Relaxed point defects in Ti3CoNi2Pt6 (P4/mmm)

Each is one defect in a periodic cell, named by the atoms that it adds and removes. Nearby atoms may have rearranged, and its site needn't be the most stable one. Unless it was free, the lattice is the bulk crystal's, which may come from another functional.

One Ni vacancy (Co10Ni19Pt60Ti30), relaxed in r2SCAN:
119
Lattice="3.8562 7.7124 0 0 19.2809 0 3.8562 15.4247 22.493" pbc="T T T"
Co 1.927 5.794 0.006
Co 1.918 9.64 0.006
Ti 0.006 11.565 0.007
Ti 3.85 11.572 0.007
Co 1.938 13.498 0.006
Ti 0.003 15.431 0.007
Ti 3.856 15.425 0.012
Co 1.929 17.343 0.006
Co 1.928 21.209 0.018
Ti 3.853 26.987 0.007
Pt 1.932 7.71 1.894
Pt 3.86 9.64 1.883
Pt 1.928 11.569 1.892
Pt 3.854 13.493 1.894
Pt 1.924 15.428 1.894
Pt 3.859 17.357 1.894
Pt 1.928 19.285 1.883
Pt 3.852 21.209 1.883
Pt 1.928 23.133 1.883
Pt 3.856 25.065 1.891
Ni 1.931 5.762 3.758
Ni 1.95 9.644 3.758
Ti 3.888 11.538 3.754
Ni 1.906 13.494 3.759
Ti 3.856 15.425 3.753
Ni 1.925 17.375 3.759
Ti 3.825 19.312 3.754
Ti 3.826 23.106 3.754
Ti 3.887 27.025 3.754
Pt 1.932 7.71 5.611
Pt 1.928 11.569 5.613
Pt 3.854 13.493 5.611
Pt 1.925 15.427 5.611
Pt 3.859 17.357 5.611
Pt 1.928 19.285 5.62
Pt 3.853 21.209 5.62
Pt 1.928 23.134 5.62
Pt 3.856 25.065 5.613
Pt 3.86 28.921 5.62
Ni 1.916 9.64 7.483
Ti 3.85 11.572 7.484
Ni 1.94 13.497 7.483
Ti 3.856 15.425 7.481
Ni 1.929 17.341 7.483
Ti 3.862 19.277 7.484
Ni 1.928 21.209 7.465
Ti 3.86 23.143 7.485
Ni 1.927 25.077 7.483
Ti 3.852 26.987 7.485
Pt 1.928 7.715 9.362
Pt 1.928 11.569 9.36
Pt 3.859 13.497 9.362
Pt 1.929 15.422 9.362
Pt 3.854 17.352 9.362
Pt 1.928 19.281 9.354
Pt 3.856 21.208 9.354
Pt 1.929 23.137 9.354
Pt 3.856 25.065 9.36
Pt 3.856 28.922 9.354
Co 1.929 9.641 11.243
Ti 3.857 11.568 11.241
Ti 3.856 15.425 11.244
Ti 3.855 19.282 11.241
Co 1.928 21.209 11.24
Co 5.783 21.208 11.243
Ti 3.855 23.136 11.241
Co 1.929 25.064 11.243
Co 5.783 25.066 11.243
Ti 3.857 26.995 11.241
Pt 3.856 13.496 13.126
Pt 3.856 17.353 13.126
Pt 5.784 19.281 13.126
Pt 3.856 21.209 13.126
Pt 5.784 23.137 13.126
Pt 3.856 25.065 13.126
Pt 5.784 26.993 13.126
Pt 3.856 28.921 13.126
Pt 5.784 30.849 13.126
Pt 5.785 34.706 13.126
Ti 3.856 15.425 14.999
Ni 5.784 17.353 15.006
Ti 3.856 19.281 14.999
Ni 5.784 21.209 15.006
Ti 3.856 23.137 14.999
Ni 5.784 25.065 15.006
Ti 3.857 26.993 14.999
Ni 5.784 28.921 15.006
Ti 3.856 30.85 14.999
Ni 5.784 32.777 15.006
Pt 3.856 13.497 16.872
Pt 3.856 17.353 16.872
Pt 5.784 19.281 16.872
Pt 3.856 21.209 16.872
Pt 5.785 23.137 16.872
Pt 3.856 25.065 16.872
Pt 5.784 26.993 16.872
Pt 3.856 28.921 16.872
Pt 5.784 30.849 16.872
Pt 5.784 34.706 16.872
Ti 3.857 15.426 18.745
Ti 3.858 19.28 18.745
Ni 5.785 21.208 18.737
Ti 3.856 23.137 18.743
Ni 5.786 25.066 18.737
Ti 3.855 26.994 18.745
Ni 5.783 28.921 18.737
Ti 3.855 30.848 18.745
Ni 5.784 32.779 18.737
Ni 5.784 36.634 18.738
Pt 3.857 17.353 20.621
Pt 5.785 19.281 20.621
Pt 3.858 21.209 20.615
Pt 5.784 23.139 20.615
Pt 3.854 25.065 20.615
Pt 5.784 26.993 20.616
Pt 3.856 28.921 20.621
Pt 5.785 30.848 20.615
Pt 3.856 32.778 20.616
Pt 5.784 34.706 20.621
